Relaxed surfaces of Cs2AuH2 (I4/mmm)

Miller indices refer to the conventional cell with roughly a = 4.6 Å, c = 18.4 Å. A slab's termination, or an adsorbate's site, needn't be the most stable one. Unless it was free, the lattice is the bulk crystal's, which may come from another functional.

A (001) slab (2 Au, 4 Cs and 4 H atoms, net moment 0.7 μB), relaxed in r2SCAN+rVV10:
10
Lattice="4.4136 0 0 0 4.4136 0 0 0 30.0625" pbc="T T F"
Cs 0 0 8.292
H 2.207 2.207 8.656
Au 2.207 2.207 10.307
H 2.207 2.207 11.945
Cs 0 0 12.552
Cs 2.207 2.207 17.51
H 0 0 18.118
Au 0 0 19.755
H 0 0 21.406
Cs 2.207 2.207 21.77

A (105) slab (4 Au, 8 Cs and 8 H atoms, net moment 0.1 μB), relaxed in r2SCAN+rVV10 with the first 8 atoms held:
20
Lattice="4.4136 0 0 -2.2068 14.4595 0 0 0 27.4444" pbc="T T F"
Cs 2.207 5.625 12.067
Au 0 8.71 12.296
Cs 2.207 11.796 12.525
H 0 9.772 13.55
H 0 4.281 13.895
Cs 2.207 2.257 14.92
Au 0 5.342 15.148
Cs 2.207 8.428 15.377
H 0 11.146 8.229
Cs 2.207 9.208 9.237
Cs 0 0.548 9.383
Au 0 12.122 9.543
H 0 13.16 10.823
H 0 7.671 11.017
H 0 6.381 16.428
H 0 0.893 16.622
Au 0 1.931 17.902
Cs 0 13.505 18.062
Cs 2.207 4.845 18.207
H 0 2.907 19.216

A (107) slab (5 Au, 10 Cs and 10 H atoms, net moment 1.7 μB), relaxed in r2SCAN+rVV10 with the first 12 atoms held:
25
Lattice="4.4136 0 0 -2.2068 18.0543 0 0 0 29.9214" pbc="T T F"
H 2.207 3.799 12.594
Cs 2.207 14.216 12.759
Au 0 17.226 13.472
Cs 0 2.183 14.186
H 0 12.6 14.351
H 2.207 0.022 14.878
Cs 2.207 10.439 15.043
Au 0 13.45 15.757
Cs 2.207 16.461 16.47
H 0 8.823 16.636
H 0 14.3 17.162
Cs 2.207 6.663 17.328
Cs 0 3.815 8.2
H 2.207 2.176 9.734
Cs 0 0.071 10.576
Au 2.207 3.003 11.16
Cs 0 6.059 12.06
H 0 16.378 12.063
Au 0 9.639 18.063
Cs 2.207 12.572 18.631
H 0 5.314 18.846
H 0 10.453 19.499
Au 0 6.154 20.249
Cs 2.207 8.788 21.064
H 0 6.93 21.702

A (116) slab (5 Au, 10 Cs and 10 H atoms, net moment 0.3 μB), relaxed in r2SCAN+rVV10:
25
Lattice="6.2418 0 0 0 13.2282 0 0 0 28.269" pbc="T T F"
Cs 0 5.205 8.064
H 3.121 5.018 8.469
Au 3.121 6.224 9.601
Cs 3.121 2.679 10.473
H 0 3.118 10.523
H 3.121 7.468 10.66
Cs 0 8.394 11.036
Au 0 4.348 11.627
H 0 5.567 12.723
Cs 0 0.587 12.817
H 3.121 0.923 13.082
Cs 3.121 5.971 13.299
Au 3.121 2.183 14.134
Cs 3.121 11.625 14.97
H 3.121 3.444 15.187
Cs 0 3.78 15.452
H 0 12.028 15.546
Au 0 0.019 16.642
Cs 0 9.201 17.233
H 3.121 10.127 17.609
H 0 1.249 17.746
Cs 3.121 1.688 17.796
Au 3.121 11.372 18.668
H 3.121 12.577 19.8
Cs 0 12.391 20.204
